Relaxed structures from a DFT study of an O vacancy holding one H in amorphous In-Ga-Zn oxide (In:Ga:Zn = 4:1:1)

They can include metastable forms and reference structures, such as a clean host or a free molecule. Learned potentials proposed many of the starting structures, and made any amorphous part.

A periodic cell (Ga12HIn48O101Zn12, charge -1), relaxed in HSE06:
174
Lattice="13.0452 0 0 0 13.0452 0 0 0 13.0452" pbc="T T T"
O 3.306 8.43 0.055
O 9.66 2.422 0.339
O 9.961 5.452 0.341
Ga 2.484 12.705 0.253
O 5.416 6.01 0.405
O 0.852 9.678 0.401
O 7.123 3.494 0.487
O 7.745 7.995 0.508
In 12.659 11.459 0.484
O 12.445 4.265 0.675
O 0.383 6.839 0.695
O 6.141 9.946 0.748
O 8.581 11.127 0.687
In 6.627 12.123 0.735
O 2.538 1.414 0.862
O 11.01 8.213 1.119
In 4.183 10.132 1.198
Zn 10.672 0.926 1.261
In 4.398 4.426 1.396
O 2.317 4.47 1.399
O 12.631 1.601 1.478
In 8.831 4.117 1.553
In 11.541 6.151 1.636
O 7.553 0.785 1.69
O 4.683 12.164 1.679
Zn 6.591 6.837 1.792
In 1.695 8.169 1.787
O 1.587 12.124 1.826
In 8.067 9.576 1.96
Ga 12.398 3.297 2.31
O 11.902 11.141 2.424
O 4.85 2.748 2.505
Ga 6.516 2.053 2.564
In 1.392 1.01 2.732
O 10.623 3.675 2.675
O 8.019 5.725 2.675
O 3.285 9.241 2.73
O 2.428 6.671 3.034
In 11.418 9.097 3.014
O 10.189 0.665 3.137
Ga 1.675 4.961 3.065
O 12.895 5.211 3.124
O 5.339 5.518 3.146
O 7.003 8.213 3.217
Zn 0.883 10.972 3.172
O 7.167 11.185 3.154
O 7.782 3.243 3.305
O 0.444 9.011 3.349
O 10.86 6.927 3.483
O 0.665 2.803 3.557
O 9.405 9.245 3.582
In 4.514 12.731 3.598
In 8.28 12.88 3.669
O 6.191 0.822 4.014
O 3.051 1.035 4.142
Ga 6.825 4.769 4.058
In 8.825 7.118 4.078
In 11.43 12.284 4.236
In 9.764 2.819 4.327
O 0.412 12.759 4.29
Zn 3.902 2.873 4.434
In 3.95 6.431 4.404
H 2.061 10.757 4.447
O 2.762 4.498 4.497
Ga 3.303 9.525 4.547
In 6.274 9.695 4.484
O 4.564 10.952 4.688
In 11.968 5.85 4.94
O 4.782 8.266 5.069
O 11.62 10.205 5.075
O 5.786 3.545 5.236
O 9.558 12.026 5.196
O 8.417 1.443 5.263
O 7.471 5.968 5.338
Zn 0.03 2.545 5.381
O 10.261 4.694 5.38
In 0.465 9.313 5.606
In 9.547 9.931 5.645
O 11.166 2.102 5.686
O 2.349 8.408 5.66
In 1.85 12.764 5.937
In 6.488 1.574 6.003
O 12.494 7.555 5.983
O 0.091 4.459 6.129
O 9.569 7.744 6.063
O 7.489 10.107 6.064
O 3.889 5.857 6.559
Zn 4.227 11.841 6.628
O 5.987 12.649 6.611
O 0.863 1.392 6.694
In 2.077 4.63 6.697
In 9.685 0.805 6.795
O 3.502 3.089 6.762
O 1.177 10.893 6.837
In 10.885 3.795 7.159
In 5.308 4.312 7.176
In 8.297 6.496 7.2
In 3.909 7.926 7.152
O 11.496 12.915 7.197
Ga 7.213 11.457 7.265
In 11.281 8.131 7.547
O 4.156 10.1 7.506
O 6.318 2.541 7.813
O 9.286 2.59 7.847
O 9.79 9.743 7.828
O 8.525 12.568 7.955
Ga 12.68 1.065 8.111
Zn 2.815 1.98 8.142
O 9.804 5.36 8.198
O 6.904 5.237 8.308
O 5.495 7.721 8.442
O 12.312 9.754 8.431
O 12.118 2.805 8.488
In 2.257 10.138 8.452
In 11.04 11.415 8.521
O 2.333 8.043 8.595
O 12.294 6.762 8.699
O 1.851 4.707 8.9
O 7.045 10.516 8.908
O 8.165 7.681 8.953
O 1.303 1.472 9.214
In 8.406 3.861 9.213
Zn 5.319 9.496 9.223
Ga 8.588 9.449 9.349
Ga 5.793 1.976 9.496
O 4.111 2.674 9.506
O 5.89 0.171 9.655
In 1.15 6.672 9.667
Ga 6.537 6.778 9.685
O 12.175 12.95 9.702
In 0.335 3.34 10.032
In 10.98 5.849 9.961
O 9.589 11.135 10.044
In 7.795 12.384 10.003
Zn 12.688 9.793 10.247
O 3.85 10.328 10.209
O 1.297 10.921 10.169
O 5.076 5.618 10.5
In 1.225 12.943 10.491
O 7.026 2.92 10.592
In 3.364 4.237 10.62
O 9.948 4.175 10.621
O 12.795 5.175 10.942
O 0.75 8.317 10.983
O 7.685 5.952 11.059
O 5.84 8.265 11.082
In 4.735 12.086 11.063
O 8.942 0.583 11.203
Zn 10.998 0.654 11.194
O 10.823 7.385 11.319
O 8.559 9.182 11.305
O 3.18 0.384 11.422
O 2.519 6.056 11.409
O 12.189 2.198 11.51
O 6.633 11.264 11.601
O 1.682 3.298 11.674
In 2.273 9.668 11.689
In 6.349 4.589 11.917
O 11.737 10.222 11.903
In 4.347 7.056 11.95
Ga 6.88 9.368 12.149
In 9.798 10.95 12.115
In 9.023 7.103 12.232
In 10.957 3.699 12.325
O 4.473 3.611 12.417
O 5.876 0.714 12.541
In 7.784 1.744 12.493
O 0.761 12.858 12.468
In 12.344 8.273 12.562
Zn 4.14 1.734 12.667
In 1.132 5.099 12.749
O 3.35 11.194 12.686
Zn 0.688 1.899 12.857
O 10.969 12.623 12.899

A periodic cell (Ga12HIn48O101Zn12, charge +1), relaxed in r2SCAN:
174
Lattice="13.0452 0 0 0 13.0452 0 0 0 13.0452" pbc="T T T"
Ga 2.419 12.672 0.106
O 3.322 8.38 0.249
O 9.581 2.408 0.34
In 12.655 11.485 0.332
O 9.867 5.382 0.359
O 5.384 5.922 0.428
O 7.598 7.925 0.547
O 0.802 9.66 0.467
O 6.984 3.389 0.619
O 12.385 4.278 0.563
O 6.089 10.007 0.593
O 0.368 6.839 0.72
O 8.592 11.041 0.707
O 2.555 1.349 0.796
In 6.653 12.088 0.761
O 10.901 8.183 1.055
Zn 10.658 0.898 1.201
O 12.607 1.59 1.343
In 4.392 4.289 1.374
O 2.331 4.523 1.383
In 4.212 10.061 1.353
In 8.742 4.109 1.582
In 11.519 6.118 1.552
O 7.563 0.774 1.693
O 1.384 12.125 1.665
O 4.725 12.105 1.745
Zn 6.437 6.833 1.883
In 1.607 8.178 1.876
In 7.897 9.482 1.956
Ga 12.39 3.271 2.204
O 11.773 11.094 2.319
Ga 6.5 2.069 2.513
In 1.355 0.958 2.625
O 4.775 2.657 2.588
O 10.618 3.698 2.609
O 7.945 5.765 2.745
O 6.116 8.503 2.922
In 11.264 9.079 2.938
O 2.833 9.72 2.851
Ga 1.708 4.994 3.037
O 12.93 5.122 3.022
Zn 0.771 10.862 2.994
O 10.216 0.696 3.112
O 5.288 5.437 3.148
O 7.18 11.192 3.143
O 2.36 6.753 3.209
O 7.745 3.248 3.349
O 0.607 2.702 3.494
O 11.005 6.937 3.455
O 0.33 9.001 3.476
O 9.135 8.924 3.589
In 4.513 12.807 3.598
In 8.274 12.904 3.648
O 6.218 0.842 4.026
O 2.916 0.949 4.141
Ga 6.739 4.724 4.133
In 11.365 12.223 4.164
In 9.778 2.81 4.262
In 9.064 6.701 4.258
O 0.419 12.491 4.265
Zn 3.835 2.78 4.528
O 2.721 4.457 4.514
In 3.968 6.296 4.466
In 6.234 9.811 4.462
Ga 3.191 9.694 4.64
O 4.527 11.004 4.732
In 12.11 5.793 4.835
O 11.422 10.125 4.966
O 9.471 11.936 5.139
O 10.192 4.842 5.199
O 8.49 1.428 5.258
Zn 0.044 2.518 5.314
O 5.77 3.521 5.332
O 7.232 6.078 5.341
O 4.145 8.235 5.256
In 9.439 9.836 5.59
O 11.185 2.219 5.664
O 1.903 10.392 5.75
In 0.103 9.354 5.812
In 1.757 12.692 5.927
In 6.567 1.572 6.01
O 0.078 4.424 6.107
O 12.534 7.41 6.087
O 9.348 7.713 6.105
O 7.399 9.94 6.137
H 3.621 13.026 6.189
O 0.922 1.414 6.627
O 6.16 12.595 6.58
O 3.478 2.921 6.677
In 2.081 4.521 6.714
O 3.934 5.766 6.656
Zn 4.449 11.724 6.746
In 9.778 0.875 6.811
O 11.592 12.904 7.034
In 10.935 3.923 7.074
In 7.707 6.886 7.215
In 4.04 7.809 7.35
Ga 7.376 11.427 7.255
In 5.256 4.143 7.362
In 10.992 7.691 7.478
O 4.272 10.004 7.559
O 9.301 2.747 7.717
O 10.038 9.64 7.837
O 6.478 2.468 7.885
O 12.923 10.1 7.889
O 8.69 12.535 7.941
O 10.371 5.715 8.014
Ga 12.726 1.085 8.06
Zn 2.752 1.823 8.076
O 2.19 12.329 8.103
O 5.875 7.675 8.282
O 12.087 2.798 8.399
O 6.972 5.203 8.386
O 2.293 8.063 8.409
In 11.222 11.373 8.439
In 2.323 10.249 8.498
O 1.871 4.755 8.843
O 7.196 10.448 8.873
O 8.37 7.631 9.08
O 12.277 7.555 9.104
O 1.27 1.608 9.247
In 8.345 3.755 9.211
Zn 5.464 9.524 9.243
O 4.208 2.826 9.283
Ga 8.773 9.433 9.4
Ga 5.79 1.899 9.525
O 5.911 0.102 9.613
O 12.195 12.947 9.581
In 1.215 6.669 9.667
Ga 6.631 6.73 9.855
Zn 12.803 9.373 9.86
In 0.264 3.338 9.992
In 11.025 5.974 9.982
O 9.691 11.078 10.016
In 7.881 12.356 9.979
O 3.912 10.223 10.236
In 1.364 12.789 10.18
O 1.226 10.705 10.273
O 9.946 4.233 10.476
O 5.095 5.638 10.502
In 3.35 4.188 10.607
O 6.992 2.873 10.656
O 12.867 5.259 10.769
O 5.86 8.229 11.007
Zn 11.02 0.607 11.086
O 8.976 0.67 11.087
O 0.908 8.198 11.08
In 4.788 12.008 11.081
O 7.705 5.905 11.197
O 3.236 0.333 11.316
O 12.091 2.224 11.437
O 2.57 6.018 11.414
O 8.611 9.125 11.364
O 10.84 7.274 11.512
O 6.734 11.232 11.492
O 1.637 3.309 11.655
O 11.796 10.172 11.719
In 2.279 9.639 11.789
In 6.323 4.538 11.968
In 4.343 7.048 12.021
Ga 6.892 9.374 12.085
In 9.853 10.833 12.133
O 0.768 12.866 12.217
In 10.824 3.673 12.263
O 4.455 3.515 12.368
In 9.022 7.106 12.381
O 5.878 0.629 12.528
In 7.767 1.683 12.487
In 12.365 8.313 12.542
Zn 4.144 1.636 12.632
Zn 0.637 1.83 12.686
In 1.114 5.114 12.72
O 3.387 11.153 12.752
O 10.939 12.616 12.817

A periodic cell (Ga12HIn48O101Zn12, charge +1), relaxed in HSE06:
174
Lattice="13.0452 0 0 0 13.0452 0 0 0 13.0452" pbc="T T T"
Ga 2.388 12.672 0.097
O 3.324 8.388 0.206
O 9.586 2.429 0.334
O 9.881 5.398 0.361
O 5.395 5.929 0.426
In 12.62 11.5 0.362
O 7.632 7.926 0.533
O 0.808 9.657 0.474
O 7.031 3.405 0.588
O 12.389 4.289 0.576
O 6.079 9.987 0.609
O 0.371 6.848 0.689
O 8.563 11.022 0.693
O 2.541 1.339 0.791
In 6.657 12.077 0.787
O 10.936 8.161 1.063
Zn 10.655 0.937 1.224
O 12.616 1.611 1.346
In 4.187 10.081 1.309
In 4.4 4.314 1.364
O 2.344 4.535 1.379
In 11.536 6.131 1.542
In 8.763 4.117 1.582
O 7.578 0.774 1.695
O 1.357 12.143 1.678
O 4.733 12.092 1.747
Zn 6.468 6.834 1.88
In 1.588 8.183 1.862
In 7.92 9.467 1.953
Ga 12.389 3.277 2.22
O 11.76 11.084 2.335
Ga 6.523 2.067 2.511
O 4.82 2.687 2.539
In 1.357 0.974 2.63
O 10.614 3.676 2.624
O 7.958 5.753 2.753
O 2.848 9.695 2.817
In 11.268 9.06 2.937
Ga 1.714 5.023 3.021
O 12.939 5.121 3.023
O 6.221 8.48 2.973
Zn 0.748 10.87 3.002
O 10.217 0.7 3.138
O 7.211 11.208 3.111
O 5.291 5.453 3.154
O 2.367 6.768 3.178
O 7.758 3.247 3.348
O 0.56 2.67 3.524
O 10.998 6.909 3.45
O 0.325 8.996 3.458
O 9.161 8.92 3.58
In 4.491 12.822 3.577
In 8.284 12.912 3.653
O 6.214 0.83 4.011
O 2.956 1.023 4.061
Ga 6.742 4.723 4.12
In 11.347 12.2 4.158
In 9.78 2.803 4.277
In 9.067 6.697 4.261
O 0.394 12.463 4.308
In 3.956 6.3 4.448
In 6.264 9.865 4.427
Zn 3.834 2.806 4.48
O 2.719 4.478 4.495
Ga 3.184 9.681 4.605
O 4.527 10.989 4.678
In 12.104 5.771 4.83
O 11.411 10.105 4.961
O 9.468 11.914 5.113
O 10.206 4.837 5.217
O 8.481 1.428 5.279
O 5.747 3.509 5.298
O 4.091 8.215 5.25
Zn 0.028 2.498 5.355
O 7.263 6.032 5.356
In 9.436 9.829 5.585
O 11.153 2.242 5.71
O 1.884 10.347 5.712
In 0.086 9.335 5.793
In 6.546 1.565 5.985
In 1.654 12.592 6.023
O 0.097 4.43 6.107
O 12.492 7.409 6.054
O 9.32 7.714 6.104
O 7.402 9.99 6.108
H 3.5 12.933 6.057
O 3.928 5.772 6.639
O 6.123 12.609 6.585
O 0.882 1.355 6.652
O 3.46 2.956 6.705
In 2.083 4.54 6.71
Zn 4.435 11.706 6.67
In 9.741 0.926 6.866
In 10.916 3.936 7.098
O 11.52 12.933 7.095
In 7.697 6.871 7.218
In 5.261 4.151 7.312
In 4.034 7.808 7.33
Ga 7.354 11.448 7.254
In 10.977 7.681 7.465
O 4.337 9.994 7.53
O 6.415 2.464 7.836
O 9.288 2.783 7.779
O 12.8 10.095 7.831
O 10.011 9.607 7.861
O 8.649 12.564 7.945
O 10.347 5.724 8.037
Ga 12.694 1.093 8.09
Zn 2.758 1.896 8.139
O 2.181 12.269 8.13
O 5.851 7.654 8.272
O 12.1 2.826 8.41
O 6.96 5.195 8.378
O 2.341 8.092 8.47
In 11.184 11.374 8.455
In 2.529 10.267 8.612
O 1.899 4.751 8.845
O 7.209 10.461 8.866
O 12.351 7.451 9.014
O 8.315 7.635 9.076
Zn 5.518 9.501 9.246
O 1.261 1.591 9.262
O 4.204 2.803 9.336
In 8.369 3.835 9.262
Ga 8.765 9.429 9.404
Ga 5.813 1.919 9.507
O 5.931 0.127 9.643
Zn 12.987 9.257 9.615
O 12.197 12.938 9.597
In 1.269 6.629 9.689
Ga 6.626 6.732 9.854
In 0.275 3.328 10.011
In 11.085 5.971 9.978
O 9.689 11.087 10.021
In 7.874 12.354 9.987
O 3.982 10.249 10.247
In 1.336 12.765 10.182
O 1.249 10.674 10.257
O 9.983 4.267 10.501
O 5.103 5.637 10.524
O 7.01 2.889 10.638
In 3.369 4.182 10.634
O 12.897 5.249 10.78
O 5.873 8.221 11.016
Zn 11.024 0.609 11.118
O 8.96 0.65 11.111
O 0.881 8.193 11.054
In 4.805 12.039 11.099
O 7.712 5.886 11.178
O 3.224 0.315 11.328
O 12.092 2.24 11.443
O 2.587 6.013 11.424
O 8.606 9.136 11.354
O 10.83 7.311 11.458
O 6.724 11.228 11.498
O 1.645 3.321 11.661
In 2.22 9.636 11.829
O 11.753 10.229 11.883
In 6.332 4.537 11.968
In 4.359 7.051 12.022
Ga 6.899 9.378 12.097
In 9.829 10.872 12.142
O 0.747 12.851 12.213
In 10.838 3.683 12.28
In 9.028 7.098 12.344
O 4.473 3.513 12.381
In 7.772 1.683 12.492
In 12.343 8.342 12.513
O 5.891 0.622 12.556
Zn 4.146 1.629 12.654
Zn 0.636 1.829 12.692
In 1.118 5.116 12.725
O 3.35 11.153 12.743
O 10.916 12.655 12.853

A periodic cell (Ga12HIn48O101Zn12, charge +1), relaxed in r2SCAN:
174
Lattice="13.0452 0 0 0 13.0452 0 0 0 13.0452" pbc="T T T"
O 3.237 8.382 0.2
O 9.572 2.465 0.308
O 9.844 5.453 0.331
In 12.481 11.486 0.286
O 5.373 5.998 0.415
Ga 2.512 12.694 0.363
O 7.657 7.99 0.504
O 6.99 3.442 0.588
O 12.355 4.34 0.558
O 0.341 6.898 0.642
O 0.828 9.785 0.551
O 6.076 9.932 0.721
O 8.56 11.12 0.678
In 6.612 12.103 0.719
O 2.519 1.452 0.86
O 10.941 8.295 1.04
Zn 10.607 0.978 1.197
In 4.135 10.107 1.251
O 12.576 1.651 1.441
In 4.341 4.387 1.419
O 2.289 4.68 1.462
In 11.454 6.225 1.546
O 7.491 0.803 1.639
In 8.747 4.137 1.567
O 4.676 12.163 1.648
Zn 6.489 6.853 1.813
In 1.656 7.945 1.908
In 7.999 9.573 1.946
O 1.905 12.179 2.122
Ga 12.337 3.386 2.193
O 11.956 11.191 2.321
Ga 6.442 2.073 2.51
O 4.736 2.697 2.551
O 10.575 3.708 2.633
Zn 0.914 10.64 2.582
In 1.366 1.112 2.676
O 7.914 5.753 2.696
O 2.967 9.453 2.79
In 11.342 9.133 2.948
O 10.094 0.715 3.044
O 12.833 5.305 3.009
O 7.103 11.228 3.127
Ga 1.603 4.862 3.207
O 5.253 5.47 3.158
O 6.815 8.267 3.234
O 7.697 3.254 3.309
O 0.726 3.012 3.392
O 2.306 6.656 3.419
O 10.759 6.986 3.419
O 0.375 8.947 3.409
In 4.423 12.768 3.542
O 9.323 9.288 3.563
In 8.216 12.933 3.662
O 6.13 0.838 3.997
Ga 6.759 4.768 4.091
In 8.727 7.128 4.078
In 11.401 12.377 4.065
O 0.141 0.357 4.302
O 3.003 1.053 4.277
In 9.663 2.865 4.295
Zn 3.956 2.82 4.527
Ga 3.342 9.477 4.548
In 6.265 9.814 4.494
In 3.951 6.162 4.614
O 2.704 4.356 4.684
O 4.462 10.98 4.735
In 11.852 5.798 4.805
O 11.558 10.323 4.923
Zn 12.905 2.386 5.088
O 4.441 8.178 5.217
O 9.561 12.099 5.172
O 8.394 1.445 5.264
O 5.76 3.547 5.297
O 10.086 4.739 5.276
O 7.216 6.076 5.341
O 11.088 2.12 5.618
In 9.557 10.019 5.634
In 1.727 0.027 5.773
In 0.014 9.274 5.836
O 2.043 9.81 5.825
H 1.955 10.813 5.808
In 6.492 1.596 6.016
O 12.955 4.382 6.023
O 12.25 7.436 6.04
O 9.24 7.855 6.001
O 7.478 10.116 6.098
O 0.952 1.786 6.638
O 6.014 12.649 6.56
O 4.051 5.808 6.737
Zn 4.375 11.729 6.749
In 9.766 0.806 6.76
In 1.836 3.953 6.769
O 3.607 2.804 6.866
In 10.96 3.861 7.05
In 7.78 6.851 7.207
O 11.682 12.992 7.168
In 5.259 4.186 7.314
Ga 7.272 11.512 7.263
In 4.132 7.809 7.378
In 10.767 7.66 7.522
O 4.368 9.948 7.578
O 10.232 9.822 7.733
O 2.874 12.529 7.729
O 9.355 2.664 7.766
O 0.12 10.207 7.841
O 6.46 2.535 7.903
O 8.546 12.641 7.933
O 10.301 5.617 8.016
Ga 12.778 1.182 8.084
Zn 3.069 1.478 8.277
O 6.033 7.716 8.343
O 6.999 5.234 8.409
O 12.111 2.848 8.485
In 11.399 11.42 8.525
O 2.431 8.08 8.566
In 2.5 10.354 8.556
O 8.878 7.742 8.841
O 1.855 4.615 8.867
O 7.216 10.473 8.875
O 12.349 7.462 8.95
O 1.306 1.472 9.224
In 8.403 3.771 9.175
Ga 8.844 9.514 9.334
Zn 5.513 9.55 9.322
Zn 13.028 9.226 9.544
O 5.923 0.106 9.597
Ga 5.867 1.919 9.563
O 4.169 2.576 9.554
In 1.269 6.606 9.638
O 12.199 12.975 9.745
Ga 6.46 6.62 9.826
In 11.07 5.967 9.935
In 0.316 3.313 10.046
O 9.708 11.128 9.972
In 7.858 12.36 9.977
O 3.938 10.317 10.243
O 1.266 10.849 10.212
O 9.925 4.297 10.513
O 5.015 5.588 10.482
In 1.22 12.898 10.51
In 3.326 4.138 10.608
O 7.036 2.928 10.665
O 12.887 5.261 10.784
O 5.79 8.229 11.029
O 0.879 8.271 11.015
O 8.916 0.67 11.111
Zn 10.927 0.688 11.109
O 7.639 5.98 11.126
In 4.755 12.122 11.084
O 8.55 9.161 11.289
O 3.151 0.379 11.425
O 2.534 6.003 11.395
O 10.855 7.32 11.437
O 12.115 2.225 11.498
O 6.661 11.222 11.565
O 1.636 3.288 11.721
In 2.208 9.704 11.784
O 11.724 10.241 11.785
In 6.311 4.56 11.98
In 4.274 7.055 12.003
Ga 6.856 9.342 12.133
In 9.77 10.884 12.084
In 10.83 3.727 12.255
In 9.017 7.139 12.262
O 4.421 3.601 12.425
O 5.815 0.675 12.473
In 7.736 1.716 12.508
In 12.35 8.377 12.486
Zn 4.091 1.724 12.619
O 0.79 12.848 12.561
In 1.103 5.128 12.746
O 3.338 11.187 12.717
Zn 0.625 1.887 12.823
O 10.841 12.689 12.821

A periodic cell (Ga12HIn48O101Zn12, charge +1), relaxed in HSE06:
174
Lattice="13.0452 0 0 0 13.0452 0 0 0 13.0452" pbc="T T T"
O 3.256 8.347 0.226
In 12.531 11.465 0.164
O 9.61 2.441 0.296
Ga 2.508 12.695 0.292
O 9.849 5.449 0.36
O 5.398 6.009 0.428
O 7.069 3.463 0.532
O 7.699 8.016 0.491
O 0.781 9.783 0.47
O 12.344 4.335 0.576
O 8.551 11.09 0.552
O 0.352 6.866 0.674
O 6.092 9.941 0.707
In 6.629 12.12 0.695
O 2.52 1.436 0.853
Zn 10.642 0.927 1.138
O 10.951 8.268 1.055
In 4.155 10.123 1.253
O 12.588 1.629 1.402
In 4.344 4.426 1.414
O 2.293 4.67 1.488
In 8.757 4.133 1.574
In 11.458 6.209 1.576
O 4.718 12.159 1.65
O 7.536 0.804 1.67
Zn 6.53 6.888 1.794
In 1.692 7.86 1.937
In 8.07 9.592 1.901
O 1.881 12.149 2.044
Ga 12.303 3.342 2.185
O 11.973 11.169 2.236
Ga 6.478 2.047 2.534
O 4.8 2.72 2.479
Zn 0.911 10.586 2.485
In 1.358 1.072 2.627
O 10.546 3.655 2.654
O 7.906 5.762 2.701
O 2.991 9.377 2.743
In 11.38 9.119 2.944
O 10.177 0.615 2.976
O 12.806 5.263 3.037
O 7.219 11.265 3.051
Ga 1.572 4.798 3.228
O 5.211 5.467 3.19
O 6.86 8.31 3.223
O 7.69 3.28 3.32
O 0.38 8.888 3.27
O 0.681 2.957 3.384
O 10.758 6.973 3.437
O 2.26 6.584 3.464
O 9.364 9.306 3.539
In 4.443 12.746 3.543
In 8.307 12.953 3.622
O 6.125 0.823 4.006
In 11.465 12.331 4.001
O 3.025 1.086 4.144
Ga 6.726 4.781 4.083
In 8.731 7.143 4.074
O 0.222 0.279 4.316
Zn 3.984 2.834 4.381
In 9.621 2.964 4.365
In 6.333 9.91 4.397
Ga 3.343 9.465 4.509
O 4.515 10.895 4.543
In 3.894 6.116 4.645
O 2.684 4.288 4.7
In 11.884 5.83 4.831
O 11.611 10.308 4.909
Zn 12.881 2.321 5.08
O 9.631 12.12 5.146
O 8.376 1.451 5.235
O 4.314 8.119 5.245
O 5.723 3.51 5.283
O 10.118 4.788 5.317
O 7.235 6.062 5.33
O 11.057 2.145 5.601
O 1.936 9.873 5.635
In 9.566 10.058 5.608
In 1.862 0.105 5.734
H 2.067 10.811 5.905
In 6.466 1.554 6.016
O 12.959 4.398 6.045
O 9.191 7.897 5.992
In 13.014 9.333 6.031
O 7.478 10.233 6.029
O 12.226 7.481 6.064
O 0.917 1.761 6.645
O 5.787 12.661 6.606
In 9.736 0.824 6.742
O 4.079 5.796 6.748
In 1.795 3.892 6.812
O 3.55 2.779 6.984
In 10.983 3.875 7.066
Zn 4.067 11.948 7.065
In 7.719 6.879 7.179
Ga 7.121 11.556 7.235
O 11.621 13.039 7.194
In 5.212 4.147 7.293
In 4.09 7.82 7.355
In 10.72 7.668 7.529
O 4.217 10 7.567
O 9.341 2.708 7.744
O 10.266 9.851 7.675
O 6.419 2.533 7.871
O 0.148 10.234 7.947
O 8.391 12.723 7.859
O 10.339 5.63 8.047
Ga 12.766 1.188 8.123
O 5.98 7.723 8.332
Zn 3.083 1.504 8.449
O 7.008 5.262 8.404
O 12.099 2.86 8.495
O 2.41 8.028 8.548
In 11.402 11.445 8.496
O 2.966 12.502 8.65
In 2.448 10.234 8.717
O 8.832 7.789 8.776
O 7.162 10.491 8.825
O 1.828 4.643 8.885
O 12.288 7.568 8.996
In 8.442 3.839 9.169
O 1.273 1.56 9.274
Zn 5.492 9.517 9.312
Ga 8.789 9.545 9.289
O 5.93 0.145 9.621
Ga 5.9 1.955 9.567
O 4.214 2.623 9.645
In 1.242 6.63 9.657
O 12.275 12.95 9.704
Ga 6.45 6.617 9.822
Zn 12.841 9.318 9.809
O 9.674 11.153 9.89
In 7.841 12.394 9.942
In 11.094 6 9.951
In 0.303 3.347 10.057
O 3.937 10.168 10.318
O 1.23 10.772 10.338
In 1.407 12.847 10.374
O 9.941 4.339 10.528
O 5.024 5.591 10.506
O 7.089 2.956 10.633
In 3.319 4.159 10.653
O 12.89 5.287 10.788
O 5.826 8.2 11.04
In 4.708 12.071 10.982
O 8.946 0.655 11.079
Zn 10.983 0.684 11.061
O 7.643 5.98 11.114
O 0.883 8.209 11.067
O 8.545 9.18 11.235
O 2.55 6.002 11.429
O 3.229 0.371 11.504
O 12.098 2.254 11.484
O 10.844 7.305 11.477
O 6.61 11.224 11.502
O 11.732 10.155 11.635
O 1.624 3.318 11.732
In 2.213 9.635 11.849
In 6.325 4.557 11.97
In 4.299 7.054 12.014
In 9.793 10.864 11.992
Ga 6.865 9.377 12.109
In 10.829 3.735 12.261
In 9.007 7.115 12.258
O 0.815 12.851 12.435
O 5.915 0.707 12.499
In 7.791 1.73 12.477
O 4.444 3.611 12.454
In 12.353 8.335 12.533
Zn 4.18 1.714 12.687
O 3.334 11.155 12.721
O 10.879 12.622 12.739
Zn 0.638 1.853 12.768
In 1.106 5.12 12.769
